Relaxed structures: Sc(0001) on Ta2C(01−11) (anti-CdI2 structure)

The metal film is strained to fit the substrate, and the learned potential PET-MAD placed it. DFT then relaxed the substrate's upper half and the film's two nearest planes, with the rest of the film rigid.

The substrate's slab alone (16 C and 32 Ta atoms), relaxed in r2SCAN+rVV10:
48
Lattice="1.5514 5.6171 0 -10.8599 5.6171 0 0 0 28.512" pbc="T T F"
C -3.103 2.546 5.5
C 0 2.546 5.5
C -7.757 8.163 5.5
C -4.654 8.163 5.5
Ta -1.551 1.054 5.564
Ta -9.308 6.671 5.564
Ta -6.205 6.671 5.564
Ta -3.102 6.671 5.564
Ta -7.757 4.025 5.847
Ta -4.654 4.025 5.847
Ta -1.551 4.025 5.847
Ta -9.308 9.642 5.847
Ta -3.103 2.325 7.819
Ta 0 2.325 7.819
Ta -7.757 7.942 7.819
Ta -4.654 7.942 7.819
C -4.654 3.856 7.987
C -1.551 3.856 7.987
C -9.309 9.473 7.987
C -6.206 9.473 7.987
Ta -9.309 5.385 8.175
Ta -6.206 5.385 8.175
Ta -3.103 5.385 8.175
Ta 0 5.385 8.175
Ta -4.654 3.613 10.16
Ta -1.551 3.613 10.16
Ta -9.309 9.23 10.16
Ta -6.206 9.23 10.16
C -9.309 5.142 10.347
C -6.206 5.142 10.347
C -3.103 5.142 10.347
C 0 5.142 10.347
Ta 0 1.056 10.515
Ta -7.757 6.674 10.515
Ta -4.654 6.674 10.515
Ta -1.551 6.674 10.515
Ta -9.308 4.973 12.488
Ta -6.205 4.973 12.488
Ta -3.103 4.973 12.488
Ta 0 4.973 12.488
C 0 0.836 12.835
Ta -1.551 2.327 12.77
C -7.757 6.453 12.835
C -4.654 6.453 12.835
C -1.551 6.453 12.835
Ta -9.309 7.945 12.77
Ta -6.206 7.945 12.77
Ta -3.103 7.945 12.77

The strained film alone (28 Sc atoms), relaxed in r2SCAN+rVV10:
28
Lattice="1.5514 5.6171 0 -10.8599 5.6171 0 0 0 28.512" pbc="T T F"
Sc 0.048 0.818 15.287
Sc -0.838 4.027 15.287
Sc -4.163 4.83 15.287
Sc -7.487 5.632 15.287
Sc -1.725 7.237 15.287
Sc -5.049 8.04 15.287
Sc -8.374 8.842 15.287
Sc -1.386 2.153 17.76
Sc -4.71 2.955 17.76
Sc 1.052 4.56 17.76
Sc -2.272 5.362 17.76
Sc -5.597 6.165 17.76
Sc -8.921 6.967 17.76
Sc -6.483 9.375 17.76
Sc 0.037 0.818 20.319
Sc -0.849 4.028 20.319
Sc -4.174 4.83 20.319
Sc -7.498 5.633 20.319
Sc -1.736 7.238 20.319
Sc -5.06 8.04 20.319
Sc -8.385 8.843 20.319
Sc -1.367 2.156 22.911
Sc -4.691 2.958 22.911
Sc 1.071 4.563 22.911
Sc -2.253 5.365 22.911
Sc -5.577 6.168 22.911
Sc -8.902 6.97 22.911
Sc -6.464 9.378 22.911
